Relaxed surfaces of Ti2CN (P4/nmm)

Miller indices refer to the conventional cell with roughly a = 3.0 Å, c = 17.1 Å. A slab's termination, or an adsorbate's site, needn't be the most stable one. Unless it was free, the lattice is the bulk crystal's, which may come from another functional.

A (001) slab (4 C, 4 N and 8 Ti atoms), relaxed in RPBE:
16
Lattice="3.0497 0 0 0 3.0497 0 0 0 29.8452" pbc="T T F"
N 0.762 0.762 7.32
Ti 2.287 2.287 7.474
C 2.287 2.287 9.49
Ti 0.762 0.762 9.553
N 0.762 0.762 11.682
Ti 2.287 2.287 11.668
Ti 0.762 0.762 13.829
C 2.287 2.287 13.826
C 0.762 0.762 16.019
Ti 2.287 2.287 16.016
Ti 0.762 0.762 18.177
N 2.287 2.287 18.163
Ti 2.287 2.287 20.292
C 0.762 0.762 20.355
Ti 0.762 0.762 22.371
N 2.287 2.287 22.525

A (001) slab with H added as an adsorbate (16 C, 1 H, 16 N and 32 Ti atoms), relaxed in RPBE with the first 32 atoms held:
65
Lattice="6.0993 0 0 0 6.0993 0 0 0 29.8452" pbc="T T F"
N 0.762 0.762 6.07
N 3.812 0.762 6.07
N 0.762 3.812 6.07
N 3.812 3.812 6.07
Ti 2.287 2.287 6.224
Ti 5.337 2.287 6.224
Ti 2.287 5.337 6.224
Ti 5.337 5.337 6.224
C 2.287 2.287 8.24
C 5.337 2.287 8.24
C 2.287 5.337 8.24
C 5.337 5.337 8.24
Ti 0.762 0.762 8.303
Ti 3.812 0.762 8.303
Ti 0.762 3.812 8.303
Ti 3.812 3.812 8.303
N 0.762 0.762 10.432
N 3.812 0.762 10.432
Ti 2.287 2.287 10.418
Ti 5.337 2.287 10.418
N 0.762 3.812 10.432
N 3.812 3.812 10.432
Ti 2.287 5.337 10.418
Ti 5.337 5.337 10.418
Ti 0.762 0.762 12.579
Ti 3.812 0.762 12.579
C 2.287 2.287 12.576
C 5.337 2.287 12.576
Ti 0.762 3.812 12.579
Ti 3.812 3.812 12.579
C 2.287 5.337 12.576
C 5.337 5.337 12.576
C 0.763 0.763 14.768
C 3.812 0.763 14.768
Ti 2.287 2.287 14.767
Ti 5.337 2.287 14.765
C 0.763 3.812 14.768
C 3.812 3.812 14.768
Ti 2.287 5.337 14.765
Ti 5.337 5.337 14.76
Ti 0.748 0.748 16.926
Ti 3.826 0.748 16.926
N 2.287 2.287 16.923
N 5.337 2.287 16.909
Ti 0.748 3.826 16.926
Ti 3.826 3.826 16.926
N 2.287 5.337 16.909
N 5.337 5.337 16.903
Ti 2.287 2.287 18.948
Ti 5.337 2.287 19.043
Ti 2.287 5.337 19.043
Ti 5.337 5.337 19.033
C 0.77 0.77 19.106
C 3.804 0.77 19.106
C 0.77 3.804 19.106
C 3.804 3.804 19.106
Ti 0.722 0.722 21.122
Ti 3.853 0.722 21.122
Ti 0.722 3.853 21.122
Ti 3.853 3.853 21.122
N 5.337 2.287 21.297
N 2.287 5.337 21.297
N 5.337 5.337 21.287
N 2.287 2.287 21.601
H 2.287 2.287 22.638

A (001) slab with H added as an adsorbate (16 C, 1 H, 16 N and 32 Ti atoms), relaxed in RPBE with the first 32 atoms held:
65
Lattice="6.0993 0 0 0 6.0993 0 0 0 29.8452" pbc="T T F"
N 0.762 0.762 6.07
N 3.812 0.762 6.07
N 0.762 3.812 6.07
N 3.812 3.812 6.07
Ti 2.287 2.287 6.224
Ti 5.337 2.287 6.224
Ti 2.287 5.337 6.224
Ti 5.337 5.337 6.224
C 2.287 2.287 8.24
C 5.337 2.287 8.24
C 2.287 5.337 8.24
C 5.337 5.337 8.24
Ti 0.762 0.762 8.303
Ti 3.812 0.762 8.303
Ti 0.762 3.812 8.303
Ti 3.812 3.812 8.303
N 0.762 0.762 10.432
N 3.812 0.762 10.432
Ti 2.287 2.287 10.418
Ti 5.337 2.287 10.418
N 0.762 3.812 10.432
N 3.812 3.812 10.432
Ti 2.287 5.337 10.418
Ti 5.337 5.337 10.418
Ti 0.762 0.762 12.579
Ti 3.812 0.762 12.579
C 2.287 2.287 12.576
C 5.337 2.287 12.576
Ti 0.762 3.812 12.579
Ti 3.812 3.812 12.579
C 2.287 5.337 12.576
C 5.337 5.337 12.576
C 0.762 0.762 14.766
C 3.812 0.762 14.765
Ti 2.288 2.288 14.766
Ti 5.336 2.288 14.766
C 0.762 3.812 14.765
C 3.812 3.812 14.767
Ti 2.288 5.336 14.766
Ti 5.336 5.336 14.766
Ti 0.762 0.762 16.915
Ti 3.812 0.762 16.928
N 2.288 2.288 16.914
N 5.336 2.288 16.914
Ti 0.762 3.812 16.928
Ti 3.812 3.812 16.925
N 2.288 5.336 16.914
N 5.336 5.336 16.914
C 0.762 0.762 19.088
C 3.812 0.762 19.111
Ti 2.273 2.273 19.056
Ti 5.352 2.273 19.056
C 0.762 3.812 19.111
C 3.812 3.812 19.095
Ti 2.273 5.352 19.056
Ti 5.352 5.352 19.056
Ti 3.812 0.762 21.138
Ti 0.762 3.812 21.138
Ti 3.812 3.812 21.105
N 2.302 2.302 21.249
N 5.322 2.302 21.249
N 2.302 5.322 21.249
N 5.322 5.322 21.249
Ti 0.762 0.762 21.3
H 0.762 0.762 23.077
